Relaxed surfaces of MgGeAg2Te4 (R-3m)

Miller indices refer to the conventional cell with roughly a = 4.2 Å, c = 40.5 Å. A slab's termination, or an adsorbate's site, needn't be the most stable one. Unless it was free, the lattice is the bulk crystal's, which may come from another functional.

A (01-15) slab (16 Ag, 8 Ge, 8 Mg and 32 Te atoms), relaxed in r2SCAN+rVV10 with the first 22 atoms held:
64
Lattice="8.276 0 0 2.069 14.7598 0 0 0 27.5084" pbc="T T F"
Te 4.138 1.767 11.726
Te 8.276 1.767 11.726
Ag 4.138 14.469 12.122
Ag 8.276 14.469 12.122
Te 2.069 12.448 12.534
Te 6.207 12.448 12.534
Mg 4.138 10.409 12.938
Mg 8.276 10.409 12.938
Te 2.069 8.371 13.343
Te 6.207 8.371 13.343
Ag 4.138 6.35 13.754
Ag 8.276 6.35 13.754
Te 2.069 4.293 14.15
Te 6.207 4.293 14.15
Ge 4.138 2.304 14.577
Ge 8.276 2.304 14.577
Te 2.069 0.316 15.003
Te 6.207 0.316 15.003
Ag 2.069 13.019 15.399
Ag 6.207 13.019 15.399
Te 4.138 10.997 15.811
Te 8.276 10.997 15.811
Te 1.613 6.227 6.976
Te 6.001 7.017 7.772
Te 2.396 2.682 8.102
Te 6.55 2.867 8.149
Ge 3.811 5.018 8.178
Ge 7.792 5.169 8.251
Ag 8.735 8.258 8.281
Te 4.052 13.7 8.458
Ag 0.227 1.057 8.807
Ag 4.148 0.872 8.948
Te 8.387 14.059 9.196
Mg 2.183 11.993 9.763
Mg 5.922 12.034 9.78
Te 4.064 9.824 9.924
Te 8.182 10.275 9.883
Ag 6.151 7.859 10.534
Ag 2.052 7.9 10.567
Te 3.963 5.676 10.791
Te 8.306 5.753 10.821
Ge 6.203 3.739 11.399
Ge 2.075 3.718 11.48
Mg 2.067 9.107 16.566
Te 8.212 7.147 16.78
Te 4.209 7.176 16.758
Mg 6.209 9.295 16.927
Te 4.106 2.774 17.376
Te 8.284 2.682 17.47
Ge 2.099 0.771 17.691
Ge 6.134 0.927 17.655
Te 2.093 13.516 18.302
Ag 4.786 5.101 18.53
Ag 2.086 6.434 18.468
Te 6.248 13.732 18.507
Ag 7.7 5.056 18.568
Ag 8.183 11.741 18.656
Ag 4.267 11.771 18.671
Te 2.088 10.198 19.469
Mg 4.563 7.7 19.654
Mg 7.857 7.694 19.65
Te 6.208 9.974 19.778
Te 6.213 5.705 20.8
Te 2.07 7.725 20.987

A (01-15) slab (8 Ag, 4 Ge, 4 Mg and 16 Te atoms), relaxed in r2SCAN+rVV10 with the first 12 atoms held:
32
Lattice="4.138 0 0 2.069 14.7598 0 0 0 27.0818" pbc="T T F"
Ag 2.069 13.019 11.3
Te 4.138 10.997 11.711
Mg 2.069 8.959 12.116
Te 4.138 6.921 12.52
Ag 2.069 4.9 12.932
Te 4.138 2.842 13.328
Ge 2.069 0.854 13.754
Te 2.069 13.626 14.181
Ag 4.138 11.569 14.577
Te 2.069 9.547 14.988
Mg 4.138 7.509 15.393
Te 2.069 5.471 15.797
Ge 2.069 3.57 7.282
Te 4.138 1.745 7.577
Ag 4.138 14.319 8.187
Te 2.069 12.376 8.36
Mg 4.138 10.388 8.962
Te 2.069 8.324 9.085
Ag 4.138 6.39 9.636
Te 2.069 4.378 9.889
Ge 4.138 2.278 10.541
Te 2.069 0.381 10.86
Te 2.069 1.47 16.466
Ag 4.138 3.525 16.502
Ge 2.069 14.269 17.195
Te 4.138 12.258 17.434
Ag 2.069 10.152 17.785
Mg 2.069 6.177 18.503
Te 4.138 8.145 18.45
Te 4.138 4.071 19.392
Ag 2.069 2.157 19.484
Te 4.138 0.34 19.82

A (0 1 -1 11) slab (8 Ag, 4 Ge, 4 Mg and 16 Te atoms), relaxed in r2SCAN+rVV10 with the first 12 atoms held:
32
Lattice="4.138 0 0 2.069 18.8371 0 0 0 24.3265" pbc="T T F"
Te 2.069 5.181 10.351
Ag 4.138 7.248 10.696
Te 2.069 9.286 11.013
Mg 4.138 11.338 11.343
Te 2.069 13.389 11.674
Ag 4.138 15.428 11.991
Te 2.069 17.494 12.336
Ge 2.069 0.669 12.627
Te 4.138 2.682 12.919
Ag 2.069 4.748 13.264
Te 4.138 6.787 13.581
Mg 2.069 8.838 13.911
Te 3.821 4.066 6.92
Te 4.806 7.915 7.418
Ge 1.713 5.542 7.729
Ag 2.41 9.831 8.18
Te 4.208 11.881 8.302
Mg 2.147 13.831 8.91
Te 4.164 15.992 9.05
Ag 2.081 17.936 9.357
Te 2.081 1.063 9.688
Ge 4.073 3.074 10.124
Te 4.158 11.036 14.401
Ag 2.086 13.014 14.55
Te 4.15 15.068 14.911
Ge 2.081 17.025 14.996
Te 2.062 0.22 15.634
Ag 4.133 2.094 15.838
Ag 4.138 8.916 16.068
Mg 4.131 5.99 16.322
Te 2.065 3.934 16.363
Te 2.068 7.759 17.487

A (01-12) slab (6 Ag, 3 Ge, 3 Mg and 12 Te atoms), relaxed in r2SCAN+rVV10:
24
Lattice="4.138 0 0 0 13.7072 0 0 0 24.9835" pbc="T T F"
Te 2.069 0.013 7.311
Te 0 7.495 8.234
Ag 0 1.413 8.453
Mg 0 12.327 8.961
Ge 2.069 5.897 9.084
Te 0 3.797 9.818
Te 2.069 10.584 9.893
Ag 2.069 1.875 10.474
Ag 0 8.734 10.773
Te 0 0.117 11.547
Te 2.069 6.793 11.639
Ge 0 4.98 12.492
Mg 2.069 11.833 12.492
Te 2.069 3.166 13.345
Te 0 9.843 13.437
Ag 0 1.226 14.211
Ag 2.069 8.085 14.509
Te 2.069 13.083 15.091
Te 0 6.163 15.166
Ge 2.069 4.062 15.9
Mg 0 11.34 16.022
Ag 0 8.547 16.531
Te 0 2.464 16.749
Te 2.069 9.946 17.673

A (01-18) slab (8 Ag, 4 Ge, 4 Mg and 16 Te atoms), relaxed in r2SCAN+rVV10 with the first 16 atoms held:
32
Lattice="4.138 0 0 0 16.5379 0 0 0 23.2226" pbc="T T F"
Te 2.069 2.036 10.141
Mg 0 4.113 10.149
Ge 0 12.382 10.149
Te 2.069 14.415 10.125
Ag 0 16.51 10.144
Te 2.069 6.191 10.156
Ag 0 8.254 10.154
Te 2.069 10.349 10.173
Te 0 12.345 13.05
Mg 2.069 2.043 13.074
Te 0 4.121 13.081
Ag 2.069 6.184 13.078
Te 0 8.278 13.098
Ge 2.069 10.312 13.074
Ag 2.069 14.44 13.069
Te 0 16.503 13.066
Te 0 4.166 7.074
Te 0 8.336 7.114
Te 0 12.325 7.166
Ag 2.069 2.11 7.297
Mg 2.069 6.205 7.328
Ag 2.069 10.334 7.251
Te 0 16.462 7.255
Ge 2.069 14.466 7.4
Ge 0 8.228 15.823
Ag 0 4.046 15.926
Mg 0 16.489 15.894
Te 2.069 6.232 15.967
Ag 0 12.36 15.972
Te 2.069 1.99 16.148
Te 2.069 10.368 16.056
Te 2.069 14.358 16.108

A (11-26) slab (12 Ag, 6 Ge, 6 Mg and 24 Te atoms), relaxed in r2SCAN+rVV10 with the first 18 atoms held:
48
Lattice="7.1672 0 0 2.3891 14.1175 0 0 0 26.2734" pbc="T T F"
Ag 5.973 1.414 11.161
Ag 7.167 8.458 11.156
Te 4.778 10.066 11.649
Te 3.584 3.06 11.665
Ge 1.195 4.633 12.148
Mg 2.389 11.692 12.148
Te 5.973 6.206 12.63
Te 7.167 13.317 12.646
Ag 2.389 0.808 13.139
Ag 3.584 7.851 13.134
Te 7.167 2.453 13.643
Te 8.362 9.46 13.627
Ge 4.778 4.027 14.126
Mg 5.973 11.085 14.126
Te 2.389 5.6 14.608
Te 3.584 12.711 14.624
Ag 5.973 0.202 15.117
Ag 7.167 7.245 15.112
Te 4.344 11.282 7.188
Te 3.103 4.349 7.452
Te 6.205 6.984 7.73
Mg 2.339 12.905 8.349
Te 5.046 0.752 8.417
Ge 1.167 5.71 8.645
Ag 5.88 9.469 8.854
Ag 2.48 2.114 9.048
Ag 3.142 9.49 8.982
Mg 5.836 12.698 9.146
Te 7.072 3.607 9.542
Ge 4.756 5.321 9.471
Te 8.071 10.959 9.773
Te 2.488 7.14 10.411
Te 3.71 14.024 10.522
Te 4.651 8.753 15.752
Te 3.485 1.519 15.862
Te 7.458 11.818 16.501
Te 6.068 5.052 16.731
Ge 1.217 3.339 16.803
Mg 2.526 10.079 17.127
Ag 3.493 6.546 17.225
Ag 5.22 13.287 17.292
Ag 2.481 13.308 17.42
Ge 4.805 2.95 17.628
Te 8.094 7.908 17.856
Mg 6.022 9.872 17.925
Te 6.935 1.676 18.543
Te 2.87 4.31 18.821
Te 4.018 11.495 19.086
